Relaxed point defects in ScHfN2 (R-3m)

Each is one defect in a periodic cell, named by the atoms that it adds and removes. Nearby atoms may have rearranged, and its site needn't be the most stable one. Unless it was free, the lattice is the bulk crystal's, which may come from another functional.

One Hf vacancy (Hf14N30Sc15), relaxed in r2SCAN:
59
Lattice="-4.7821 8.2829 0 7.9702 -0.9203 -5.2105 -7.9702 -0.9203 -5.2105" pbc="T T T"
N -1.597 -0.92 -9.082
N 1.597 -0.917 -9.084
N -3.193 1.838 -9.084
N -0.005 1.833 -9.094
N -4.784 4.598 -9.103
N -1.599 4.602 -9.089
Hf -3.194 -0.007 -7.792
Hf 0.004 0.003 -7.812
Hf 3.195 0.007 -7.793
Hf -4.786 2.758 -7.819
Hf -1.588 2.768 -7.839
Hf -6.386 5.518 -7.815
Hf -3.178 5.526 -7.816
N 1.594 0.915 -6.55
N 0.021 3.694 -6.56
N -4.777 0.928 -6.537
N -1.589 0.923 -6.548
N 3.189 3.562 -6.484
N -6.379 3.678 -6.548
N -3.185 3.681 -6.549
N -7.965 6.442 -6.542
N -4.78 6.446 -6.528
N -1.597 6.444 -6.546
N 1.493 6.504 -6.48
Sc 1.64 4.63 -5.274
Sc -4.757 -0.914 -5.189
Sc -6.376 1.841 -5.211
Sc 3.174 1.819 -5.19
Sc 6.357 1.825 -5.221
Sc -3.169 1.856 -5.2
Sc 0.014 1.862 -5.231
Sc -7.996 4.596 -5.232
Sc -4.78 4.639 -5.162
Sc -1.569 4.603 -5.231
Sc -6.328 7.345 -5.151
Sc -0.025 7.361 -5.19
Sc -3.234 7.334 -5.147
N -3.169 0.004 -3.872
N 3.167 -0.013 -3.861
N -0.001 0.12 -3.937
N -4.778 2.771 -3.88
N -1.59 2.764 -3.877
N 1.594 2.766 -3.871
N -6.475 5.463 -3.945
N -3.087 5.461 -3.941
N 0.003 5.52 -3.875
Hf 1.548 0.848 -2.594
Hf -1.554 0.862 -2.6
Hf -3.228 3.74 -2.61
Hf -0.007 3.674 -2.628
Hf -6.33 3.754 -2.617
Hf -7.876 6.448 -2.608
Hf -1.688 6.436 -2.603
N -3.192 1.838 -1.333
N -0.004 1.83 -1.331
N -1.613 4.598 -1.338
N -3.089 7.421 -1.265
Sc -3.236 5.539 -0.059
Sc -4.785 8.245 -0.048

One N vacancy (Hf15N29Sc15), relaxed in r2SCAN:
59
Lattice="-4.7821 8.2829 0 7.9702 -0.9203 -5.2105 -7.9702 -0.9203 -5.2105" pbc="T T T"
Sc 0.002 -1.84 -10.413
N -1.598 -0.914 -9.103
N 1.598 -0.918 -9.1
N -3.19 1.843 -9.092
N 0.001 1.837 -9.097
N -4.782 4.591 -9.104
N -1.599 4.603 -9.099
Hf -3.184 -0.005 -7.814
Hf -0.003 0.041 -7.849
Hf -4.779 2.774 -7.808
Hf -1.601 2.757 -7.809
Hf 1.591 2.763 -7.807
Hf -6.404 5.503 -7.847
Hf -3.155 5.501 -7.85
Hf -0.003 5.519 -7.811
N -4.78 0.924 -6.544
N -1.592 0.914 -6.535
N 1.595 0.92 -6.534
N -6.379 3.681 -6.539
N -3.189 3.687 -6.534
N -0.002 3.678 -6.535
N -7.968 6.437 -6.535
N -1.597 6.444 -6.539
Sc -4.79 -0.918 -5.213
Sc -1.653 -0.887 -5.169
Sc 1.648 -0.886 -5.17
Sc 4.791 -0.92 -5.212
Sc -6.379 1.83 -5.218
Sc -3.183 1.842 -5.22
Sc 0 1.83 -5.217
Sc 3.188 1.846 -5.213
Sc -4.781 4.535 -5.17
Sc -7.972 4.605 -5.204
Sc -1.596 4.606 -5.211
Sc 1.6 4.604 -5.21
Sc 4.776 4.605 -5.21
N -3.189 0.001 -3.883
N 0.001 0.001 -3.887
N 3.191 0.002 -3.885
N -4.782 2.759 -3.88
N -1.593 2.76 -3.877
N 1.595 2.762 -3.88
N -6.373 5.526 -3.887
N -3.192 5.521 -3.885
N 0.005 5.525 -3.888
Hf -4.784 0.916 -2.609
Hf -1.588 0.923 -2.601
Hf 1.591 0.921 -2.6
Hf -3.184 3.687 -2.602
Hf 0.007 3.682 -2.605
Hf -4.784 6.439 -2.616
Hf -1.592 6.444 -2.6
N -3.191 1.846 -1.332
N -0.004 1.841 -1.325
N -4.777 4.601 -1.332
N -1.591 4.598 -1.328
N -6.372 7.36 -1.33
N -3.193 7.363 -1.333
Sc -1.596 2.755 -0.002
